Relaxed crystal structures

Re25Co3B12 (Pm), relaxed in r2SCAN:
{"group": "Pm", "cell": {"a": 4.912, "b": 7.391, "c": 12.802, "beta": 89.99}, "sites": [["Re", "1a", 0, 0, 0], ["Re", "1a", 0.0438, 0, 0.2152], ["Re", "1a", 0.2025, 0, 0.4276], ["Re", "1a", 0.4974, 0, 0.0911], ["Re", "1a", 0.6994, 0, 0.6725], ["Re", "1b", 0.1999, 0.5, 0.9242], ["Re", "1b", 0.4929, 0.5, 0.594], ["Re", "1b", 0.7031, 0.5, 0.1729], ["Re", "1b", 0.9945, 0.5, 0.5067], ["Re", "2c", 0.2007, 0.1852, 0.6117], ["Re", "2c", 0.2016, 0.3161, 0.1092], ["Re", "2c", 0.4942, 0.3172, 0.7763], ["Re", "2c", 0.496, 0.1859, 0.2775], ["Re", "2c", 0.7014, 0.3154, 0.9863], ["Re", "2c", 0.7015, 0.186, 0.488], ["Re", "2c", 0.9946, 0.1838, 0.8197], ["Re", "2c", 1.0002, 0.3202, 0.3237], ["Co", "1a", 0.5317, 0, 0.8822], ["Co", "1b", 0.0344, 0.5, 0.7158], ["Co", "1b", 0.5311, 0.5, 0.3823], ["B", "1a", 0.3024, 0, 0.7432], ["B", "1a", 0.7943, 0, 0.3589], ["B", "1b", 0.3036, 0.5, 0.2429], ["B", "1b", 0.8043, 0.5, 0.8534], ["B", "2c", 0.303, 0.2923, 0.4536], ["B", "2c", 0.3039, 0.2096, 0.95], ["B", "2c", 0.7937, 0.2142, 0.1433], ["B", "2c", 0.8037, 0.292, 0.6469]]}

CrCoB8 (P21212), relaxed in r2SCAN:
{"group": "P2_12_12", "cell": {"a": 4.659, "b": 5.352, "c": 5.875}, "sites": [["Cr", "2a", 0, 0, 0.1293], ["Co", "2a", 0, 0, 0.6164], ["B", "4c", 0.1533, 0.6267, 0.1235], ["B", "4c", 0.2404, 0.3125, 0.1244], ["B", "4c", 0.1515, 0.6203, 0.6261], ["B", "4c", 0.2415, 0.3089, 0.6259]]}

MnCoB8 (P2/m), relaxed in r2SCAN:
{"group": "P2/m", "cell": {"a": 5.297, "b": 2.948, "c": 4.608, "beta": 90.46}, "sites": [["Mn", "1a", 0, 0, 0], ["Co", "1h", 0.5, 0.5, 0.5], ["B", "2m", 0.6244, 0, 0.1493], ["B", "2m", 0.3127, 0, 0.2472], ["B", "2n", 0.121, 0.5, 0.3447], ["B", "2n", 0.8075, 0.5, 0.2545]]}

Mn5Co3B32 (P2/m), relaxed in r2SCAN:
{"group": "P2/m", "cell": {"a": 10.611, "b": 2.947, "c": 9.199, "beta": 90.34}, "sites": [["Mn", "1a", 0, 0, 0], ["Mn", "2n", 0.2502, 0.5, 0.2521], ["Mn", "2n", 0.2512, 0.5, 0.7508], ["Co", "1d", 0.5, 0, 0], ["Co", "1c", 0, 0, 0.5], ["Co", "1g", 0.5, 0, 0.5], ["B", "2n", 0.0635, 0.5, 0.3276], ["B", "2n", 0.5615, 0.5, 0.3247], ["B", "2n", 0.0628, 0.5, 0.8297], ["B", "2n", 0.5634, 0.5, 0.8248], ["B", "2n", 0.4061, 0.5, 0.3742], ["B", "2n", 0.9063, 0.5, 0.3708], ["B", "2n", 0.4077, 0.5, 0.8729], ["B", "2n", 0.9059, 0.5, 0.8719], ["B", "2m", 0.3105, 0, 0.4234], ["B", "2m", 0.8106, 0, 0.4201], ["B", "2m", 0.3127, 0, 0.9207], ["B", "2m", 0.8121, 0, 0.9206], ["B", "2m", 0.1545, 0, 0.3796], ["B", "2m", 0.6535, 0, 0.3768], ["B", "2m", 0.1557, 0, 0.8791], ["B", "2m", 0.6549, 0, 0.8773]]}

MnB4 (P21/c), no spin, relaxed in r2SCAN:
{"group": "P2_1/c", "cell": {"a": 5.424, "b": 5.325, "c": 5.456, "beta": 114.83}, "sites": [["Mn", "4e", 0.2287, -0.0005, 0.2227], ["B", "4e", 0.1708, 0.6301, 0.3248], ["B", "4e", 0.3368, 0.3704, 0.1585], ["B", "4e", 0.1352, 0.313, 0.3622], ["B", "4e", 0.3705, 0.6812, 0.1258]]}

Mn5Co3B32 (P2/m), relaxed in r2SCAN:
{"group": "P2/m", "cell": {"a": 21.222, "b": 2.947, "c": 4.602, "beta": 90.36}, "sites": [["Mn", "1a", 0, 0, 0], ["Mn", "2n", 0.1259, 0.5, 0.5052], ["Mn", "2n", 0.3751, 0.5, 0.4999], ["Co", "2m", 0.25, 0, 0.0046], ["Co", "1d", 0.5, 0, 0], ["B", "2n", 0.0322, 0.5, 0.6649], ["B", "2n", 0.2818, 0.5, 0.6508], ["B", "2n", 0.531, 0.5, 0.6492], ["B", "2n", 0.7806, 0.5, 0.6486], ["B", "2n", 0.2041, 0.5, 0.7474], ["B", "2n", 0.4531, 0.5, 0.7477], ["B", "2n", 0.7029, 0.5, 0.7465], ["B", "2n", 0.9532, 0.5, 0.7364], ["B", "2m", 0.1568, 0, 0.8432], ["B", "2m", 0.4054, 0, 0.8456], ["B", "2m", 0.6548, 0, 0.8441], ["B", "2m", 0.9062, 0, 0.8351], ["B", "2m", 0.0783, 0, 0.7638], ["B", "2m", 0.327, 0, 0.7563], ["B", "2m", 0.5767, 0, 0.7538], ["B", "2m", 0.8273, 0, 0.7533]]}
